Relaxed structures: R-3m HgIn(10-14) on Fm-3m SrS(100)

5 cells of HgIn(10-14) on 6 of SrS(100), with [20-2-1] along [001]; the film is strained by −0.5% and −1.5% in the plane and +1.7% along its normal. The learned potential PET-MAD placed the film on the substrate, for up to three pairs of terminations. DFT then relaxed up to 6 Å on each side of the interface, with the rest of the substrate held and the rest of the film rigid, and the same atoms of each slab alone.

The interface (30 Hg, 30 In, 36 S and 36 Sr atoms), relaxed in r2SCAN+rVV10:
132
Lattice="4.2603 4.2603 0 -12.7808 12.7808 0 0 0 43.2" pbc="T T F"
S 0.004 0.003 6.561
Sr -2.126 2.133 6.607
Sr 2.134 2.133 6.607
S -4.257 4.264 6.561
S 0.004 4.264 6.561
Sr -6.387 6.393 6.607
Sr -2.126 6.393 6.607
S -8.517 8.524 6.561
S -4.257 8.524 6.561
Sr -10.647 10.653 6.607
Sr -6.387 10.653 6.607
S -8.517 12.784 6.561
Sr 0.005 0.004 9.549
Sr -4.255 4.264 9.549
Sr 0.005 4.264 9.549
Sr -8.516 8.524 9.549
Sr -4.255 8.524 9.549
Sr -8.516 12.785 9.549
S -2.127 2.134 9.565
S 2.133 2.134 9.565
S -6.387 6.395 9.565
S -2.127 6.395 9.565
S -10.648 10.655 9.565
S -6.387 10.655 9.565
S 0 0 12.571
Sr -2.13 2.13 12.571
Sr 2.13 2.13 12.571
S -4.26 4.26 12.571
S 0 4.26 12.571
Sr -6.39 6.39 12.571
Sr -2.13 6.39 12.571
S -8.521 8.521 12.571
S -4.26 8.521 12.571
Sr -10.651 10.651 12.571
Sr -6.39 10.651 12.571
S -8.521 12.781 12.571
Sr 0 0 15.584
S -2.13 2.13 15.584
S 2.13 2.13 15.584
Sr -4.26 4.26 15.584
Sr 0 4.26 15.584
S -6.39 6.39 15.584
S -2.13 6.39 15.584
Sr -8.521 8.521 15.584
Sr -4.26 8.521 15.584
S -10.651 10.651 15.584
S -6.39 10.651 15.584
Sr -8.521 12.781 15.584
Sr 2.117 2.147 18.571
S 0.006 4.249 18.605
S -4.263 4.263 18.591
Sr -2.13 6.39 18.589
Sr 2.11 6.405 18.605
S -4.282 8.526 18.604
Sr -6.387 10.637 18.573
Sr -2.123 10.628 18.605
S -12.772 12.776 18.59
S -8.526 12.778 18.606
S -4.274 12.785 18.596
Sr -6.397 14.909 18.577
S -2.132 6.399 21.512
Sr -0.046 0.054 21.556
S 2.123 2.146 21.587
Sr -4.247 4.269 21.64
Sr -0.062 4.312 21.64
S 2.124 6.377 21.559
Sr -4.227 8.457 21.625
S -6.4 10.637 21.6
S -2.163 10.636 21.574
Sr -4.233 12.732 21.563
Sr -8.54 12.777 21.584
S -6.409 14.901 21.584
In -6.458 10.748 24.371
In -6.467 14.947 24.428
In -10.5 15.059 24.359
Hg -1.973 4.406 24.702
Hg -4.131 6.863 24.746
Hg -0.076 0.421 24.817
Hg -8.341 8.396 24.833
In -2.049 9.106 24.787
In 0.144 6.591 24.857
Hg -8.589 12.803 24.87
In 0.927 4.105 26.642
In -4.722 9.383 26.716
Hg -1.411 2.177 26.884
Hg -6.654 7.048 26.954
In -2.26 6.415 27.248
Hg -0.134 8.546 27.197
In -7.613 11.337 27.318
Hg -5.554 13.511 27.253
In -10.106 13.83 27.29
Hg -7.958 15.913 27.273
In 0.173 1.29 29.348
Hg 2.301 3.436 29.29
Hg -0.178 5.767 29.261
Hg -2.875 8.498 29.277
In -7.449 8.77 29.349
Hg -5.314 10.918 29.322
In -2.371 3.698 29.37
In -4.945 6.314 29.384
In -10.195 11.256 29.531
Hg -8.07 13.395 29.482
Hg -0.715 2.848 31.706
In 1.415 4.979 31.706
Hg -3.271 5.405 31.706
In -1.141 7.535 31.706
Hg -5.827 7.961 31.706
In -3.697 10.091 31.706
Hg -8.383 10.517 31.706
In -6.253 12.647 31.706
Hg -10.94 13.073 31.706
In -8.809 15.203 31.706
In 1.126 2.141 33.977
In -1.43 4.697 33.977
In -3.986 7.253 33.977
In -6.543 9.809 33.977
In -9.099 12.366 33.977
Hg 3.212 4.224 34.091
Hg 0.656 6.78 34.091
Hg -1.9 9.336 34.091
Hg -4.456 11.892 34.091
Hg -7.012 14.448 34.091
In -1.217 2.356 36.212
In -3.773 4.912 36.212
In -6.33 7.468 36.212
In -8.886 10.024 36.212
In -11.442 12.581 36.212
Hg 0.906 4.489 36.639
Hg -1.65 7.045 36.639
Hg -4.206 9.601 36.639
Hg -6.762 12.157 36.639
Hg -9.318 14.713 36.639

The strained slab of R-3m HgIn(10-14) alone (30 Hg and 30 In atoms), relaxed in r2SCAN+rVV10:
60
Lattice="4.2603 4.2603 0 -12.7808 12.7808 0 0 0 25.6" pbc="T T F"
Hg -7.49 13.958 6.759
Hg 0.599 1.179 6.917
Hg -2.252 4.159 6.925
Hg -4.585 6.52 6.905
Hg -7.422 9.292 6.904
In 2.949 3.124 6.962
In -5.487 11.656 6.954
In -9.625 11.832 7.046
In -0.158 6.347 7.105
In -2.384 8.602 7.11
Hg -1.218 2.283 9.182
In 0.977 4.355 9.155
Hg -6.508 7.377 9.211
In -4.443 9.582 9.184
Hg -0.123 8.595 9.444
Hg -5.341 13.684 9.414
Hg -7.8 16.086 9.419
In -7.414 11.509 9.527
In -9.984 14.02 9.547
In -2.272 6.439 9.579
Hg 2.347 3.409 11.647
Hg -0.156 5.867 11.608
Hg -2.845 8.524 11.624
In 0.233 1.25 11.672
In -2.314 3.744 11.688
In -4.96 6.359 11.704
In -7.453 8.922 11.678
Hg -5.295 11.033 11.665
Hg -8.013 13.452 11.739
In -10.157 11.314 11.778
Hg -0.644 2.936 14.008
In 1.486 5.066 14.008
Hg -3.2 5.492 14.008
In -1.07 7.622 14.008
Hg -5.756 8.048 14.008
In -3.626 10.178 14.008
Hg -8.312 10.604 14.008
In -6.182 12.734 14.008
Hg -10.869 13.16 14.008
In -8.738 15.29 14.008
In 1.197 2.228 16.28
In -1.359 4.784 16.28
In -3.915 7.34 16.28
In -6.472 9.897 16.28
In -9.028 12.453 16.28
Hg 3.283 4.311 16.393
Hg 0.727 6.867 16.393
Hg -1.829 9.423 16.393
Hg -4.385 11.979 16.393
Hg -6.941 14.535 16.393
In -1.146 2.443 18.514
In -3.703 4.999 18.514
In -6.259 7.555 18.514
In -8.815 10.111 18.514
In -11.371 12.668 18.514
Hg 0.977 4.576 18.942
Hg -1.579 7.132 18.942
Hg -4.135 9.688 18.942
Hg -6.691 12.245 18.942
Hg -9.247 14.801 18.942
